Relaxed structures: Bi2Sb4O8BrCl

In Bi2Sb4O8BrCl, a fraction x of the Bi atoms was replaced by Y. Every composition used one cell of 16 atoms with 2 of these sites, and the atoms and the lattice relaxed.

Bi2Sb4O8BrCl (I4/mmm), relaxed in SG4 (VASP):
{"group": "I4/mmm", "cell": {"a": 5.404, "c": 17.706}, "sites": [["Bi", "4e", 0, 0, 0.2493], ["Br", "2b", 0, 0, 0.5], ["Cl", "2a", 0, 0, 0], ["O", "16m", 0.2496, 0.2496, 0.1642], ["Sb", "8g", 0, 0.5, 0.1062]]}

Bi2Sb4O8BrCl (I4/mmm), relaxed in TPSS (VASP):
{"group": "I4/mmm", "cell": {"a": 5.437, "c": 18.003}, "sites": [["Bi", "4e", 0, 0, 0.2495], ["Br", "2b", 0, 0, 0.5], ["Cl", "2a", 0, 0, 0], ["O", "16m", 0.2497, 0.2497, 0.1655], ["Sb", "8g", 0, 0.5, 0.1083]]}

Bi2Sb4O8BrCl (I4/mmm), relaxed in LDA (SIESTA):
{"group": "I4/mmm", "cell": {"a": 5.414, "c": 17.513}, "sites": [["Bi", "4e", 0, 0, 0.2496], ["Br", "2b", 0, 0, 0.5], ["Cl", "2a", 0, 0, 0], ["O", "16m", 0.2498, 0.2498, 0.164], ["Sb", "8g", 0, 0.5, 0.1038]]}

YBiSb4O8BrCl (I4mm), relaxed in PBEsol (VASP):
{"group": "I4mm", "cell": {"a": 5.377, "c": 17.591}, "sites": [["Bi", "2a", 0, 0, 0.4997], ["Br", "2a", 0, 0, 0.7491], ["Cl", "2a", 0, 0, 0.2519], ["O", "8c", 0.2443, 0.2443, 0.0821], ["O", "8c", 0.2448, 0.2448, 0.9178], ["Sb", "4b", 0, 0.5, 0.141], ["Sb", "4b", 0, 0.5, 0.3587], ["Y", "2a", 0, 0, 0]]}

YBiSb4O8BrCl (I4mm), relaxed in SG4 (VASP):
{"group": "I4mm", "cell": {"a": 5.371, "c": 17.493}, "sites": [["Bi", "2a", 0, 0, 0.4997], ["Br", "2a", 0, 0, 0.7491], ["Cl", "2a", 0, 0, 0.2518], ["O", "8c", 0.2443, 0.2443, 0.0826], ["O", "8c", 0.2449, 0.2449, 0.9173], ["Sb", "4b", 0, 0.5, 0.1418], ["Sb", "4b", 0, 0.5, 0.3579], ["Y", "2a", 0, 0, 0]]}

YBiSb4O8BrCl (I4mm), relaxed in TPSS (VASP):
{"group": "I4mm", "cell": {"a": 5.407, "c": 17.803}, "sites": [["Bi", "2a", 0, 0, 0.4998], ["Br", "2a", 0, 0, 0.7492], ["Cl", "2a", 0, 0, 0.2517], ["O", "8c", 0.2448, 0.2448, 0.0817], ["O", "8c", 0.2453, 0.2453, 0.9183], ["Sb", "4b", 0, 0.5, 0.1399], ["Sb", "4b", 0, 0.5, 0.3599], ["Y", "2a", 0, 0, 0]]}

YBiSb4O8BrCl (I4mm), relaxed in LDA (SIESTA):
{"group": "I4mm", "cell": {"a": 5.383, "c": 17.324}, "sites": [["Bi", "2a", 0, 0, 0.4997], ["Br", "2a", 0, 0, 0.7493], ["Cl", "2a", 0, 0, 0.2516], ["O", "8c", 0.2436, 0.2436, 0.0824], ["O", "8c", 0.244, 0.244, 0.9175], ["Sb", "4b", 0, 0.5, 0.1438], ["Sb", "4b", 0, 0.5, 0.356], ["Y", "2a", 0, 0, 0]]}

Y2Sb4O8BrCl (I4/mmm), relaxed in PBEsol (VASP):
{"group": "I4/mmm", "cell": {"a": 5.326, "c": 17.478}, "sites": [["Br", "2b", 0, 0, 0.5], ["Cl", "2a", 0, 0, 0], ["O", "16m", 0.2498, 0.2498, 0.1705], ["Sb", "8g", 0, 0.5, 0.1103], ["Y", "4e", 0, 0, 0.25]]}

Y2Sb4O8BrCl (I4/mmm), relaxed in TPSS (VASP):
{"group": "I4/mmm", "cell": {"a": 5.36, "c": 17.694}, "sites": [["Br", "2b", 0, 0, 0.5], ["Cl", "2a", 0, 0, 0], ["O", "16m", 0.2498, 0.2498, 0.1707], ["Sb", "8g", 0, 0.5, 0.1113], ["Y", "4e", 0, 0, 0.25]]}

Y2Sb4O8BrCl (I4/mmm), relaxed in LDA (SIESTA):
{"group": "I4/mmm", "cell": {"a": 5.33, "c": 17.216}, "sites": [["Br", "2b", 0, 0, 0.5], ["Cl", "2a", 0, 0, 0], ["O", "16m", 0.2498, 0.2498, 0.1706], ["Sb", "8g", 0, 0.5, 0.1078], ["Y", "4e", 0, 0, 0.25]]}
